Relaxed surfaces of MgHgSe2 (Pmn21)

Miller indices refer to the conventional cell with roughly a = 4.3 Å, b = 8.6 Å, c = 6.1 Å. A slab's termination, or an adsorbate's site, needn't be the most stable one. Unless it was free, the lattice is the bulk crystal's, which may come from another functional.

A (010) slab (2 Hg, 2 Mg and 4 Se atoms), relaxed in r2SCAN+rVV10:
8
Lattice="4.2796 0 0 0 6.0399 0 0 0 20.5967" pbc="T T F"
Se 0 4.529 6.948
Hg 2.14 3.313 7.754
Mg 0 5.902 9.1
Se 2.14 1.287 9.419
Se 0 4.307 11.177
Mg 2.14 2.882 11.497
Hg 0 0.293 12.843
Se 2.14 1.509 13.649

A (010) slab with O added as an adsorbate (4 Hg, 4 Mg, 1 O and 8 Se atoms), relaxed in r2SCAN+rVV10 with the first 8 atoms held:
17
Lattice="4.2796 6.0399 0 -4.2796 6.0399 0 0 0 20.5967" pbc="T T F"
Se 0 4.529 5.698
Se 0 10.568 5.698
Hg -2.14 3.313 6.504
Hg 2.14 3.313 6.504
Mg 0 5.902 7.85
Mg 0 11.942 7.85
Se -2.14 7.327 8.169
Se 2.14 7.327 8.169
Se 0.036 4.278 9.872
Se -0.039 10.315 9.87
Mg 2.14 8.99 10.217
Mg -2.142 8.857 10.256
Hg -4.236 6.07 11.77
Hg -0.057 6.071 11.774
O 2.138 8.528 12.048
Se -2.147 7.48 12.411
Se 2.135 7.009 12.913

A (010) slab with S added as an adsorbate (4 Hg, 4 Mg, 1 S and 8 Se atoms), relaxed in r2SCAN+rVV10 with the first 8 atoms held:
17
Lattice="4.2796 6.0399 0 -4.2796 6.0399 0 0 0 20.5967" pbc="T T F"
Se 0 4.529 5.698
Se 0 10.568 5.698
Hg -2.14 3.313 6.504
Hg 2.14 3.313 6.504
Mg 0 5.902 7.85
Mg 0 11.942 7.85
Se -2.14 7.327 8.169
Se 2.14 7.327 8.169
Se -0.043 4.257 9.843
Se 0.045 10.305 9.845
Mg -2.138 8.957 10.232
Mg 2.139 8.845 10.268
Hg 0.109 5.992 11.791
Hg 4.156 5.998 11.795
Se 2.13 7.464 12.443
S -2.131 8.756 12.624
Se -2.145 6.581 13.07

A (010) slab with S added as an adsorbate (4 Hg, 4 Mg, 1 S and 8 Se atoms), relaxed in r2SCAN+rVV10 with the first 8 atoms held:
17
Lattice="4.2796 6.0399 0 -4.2796 6.0399 0 0 0 20.5967" pbc="T T F"
Se 0 4.529 5.698
Se 0 10.568 5.698
Hg -2.14 3.313 6.504
Hg 2.14 3.313 6.504
Mg 0 5.902 7.85
Mg 0 11.942 7.85
Se -2.14 7.327 8.169
Se 2.14 7.327 8.169
Se -0.059 4.381 9.977
Se -0.013 10.439 9.986
Mg 2.091 2.989 10.074
Mg 2.101 8.926 10.23
Hg 0.034 0.465 11.623
Hg 1.208 5.281 12.303
Se -2.029 7.68 12.285
Se 2.121 7.645 12.457
S 1.536 3.252 13.631

A (010) slab with S added as an adsorbate (4 Hg, 4 Mg, 1 S and 8 Se atoms), relaxed in r2SCAN+rVV10 with the first 8 atoms held:
17
Lattice="4.2796 6.0399 0 -4.2796 6.0399 0 0 0 20.5967" pbc="T T F"
Se 0 4.529 5.698
Se 0 10.568 5.698
Hg -2.14 3.313 6.504
Hg 2.14 3.313 6.504
Mg 0 5.902 7.85
Mg 0 11.942 7.85
Se -2.14 7.327 8.169
Se 2.14 7.327 8.169
Se -0.051 4.264 9.847
Se 0.063 10.293 9.845
Mg -2.141 8.974 10.218
Mg 2.151 8.822 10.285
Hg 0.089 5.99 11.822
Hg 4.174 5.981 11.802
Se 2.142 7.425 12.46
Se -2.145 8.71 12.739
S -2.142 6.475 12.941

A (010) slab with S added as an adsorbate (4 Hg, 4 Mg, 1 S and 8 Se atoms), relaxed in r2SCAN+rVV10 with the first 8 atoms held:
17
Lattice="4.2796 6.0399 0 -4.2796 6.0399 0 0 0 20.5967" pbc="T T F"
Se 0 4.529 5.698
Se 0 10.568 5.698
Hg -2.14 3.313 6.504
Hg 2.14 3.313 6.504
Mg 0 5.902 7.85
Mg 0 11.942 7.85
Se -2.14 7.327 8.169
Se 2.14 7.327 8.169
Se -0.034 4.176 9.808
Se 0.018 10.239 9.786
Mg -2.139 8.862 10.293
Mg 2.109 8.746 10.452
Hg -4.224 6.047 11.475
Hg -0.313 6.021 11.481
Se -2.174 7.524 12.431
S 0.973 7.935 12.514
Se -1.063 1.87 12.775

A (010) slab (4 Hg, 4 Mg and 8 Se atoms), relaxed in r2SCAN+rVV10 with the first 8 atoms held:
16
Lattice="4.2796 6.0399 0 -4.2796 6.0399 0 0 0 20.5967" pbc="T T F"
Se 0 4.529 5.698
Se 0 10.568 5.698
Hg -2.14 3.313 6.504
Hg 2.14 3.313 6.504
Mg 0 5.902 7.85
Mg 0 11.942 7.85
Se -2.14 7.327 8.169
Se 2.14 7.327 8.169
Se 0.008 4.304 9.927
Se 0.006 10.348 9.928
Mg 2.146 8.923 10.248
Mg -2.131 8.922 10.253
Hg 0.003 0.296 11.589
Hg 0.014 6.331 11.588
Se -2.131 7.545 12.398
Se 2.147 7.556 12.403

A (010) slab (4 Hg, 4 Mg and 8 Se atoms), relaxed in r2SCAN+rVV10:
16
Lattice="4.2796 0 0 0 6.0399 0 0 0 29.0868" pbc="T T F"
Se 0 4.613 6.961
Hg 2.14 3.387 7.731
Mg 0 5.967 9.134
Se 2.14 1.342 9.378
Se 0 4.374 11.199
Mg 2.14 2.944 11.404
Hg 0 5.951 13.329
Se 2.14 1.484 13.494
Se 0 4.504 15.593
Hg 2.14 2.931 15.757
Mg 0 5.964 17.683
Se 2.14 1.354 17.888
Se 0 4.362 19.709
Mg 2.14 2.947 19.952
Hg 0 0.367 21.356
Se 2.14 1.593 22.126
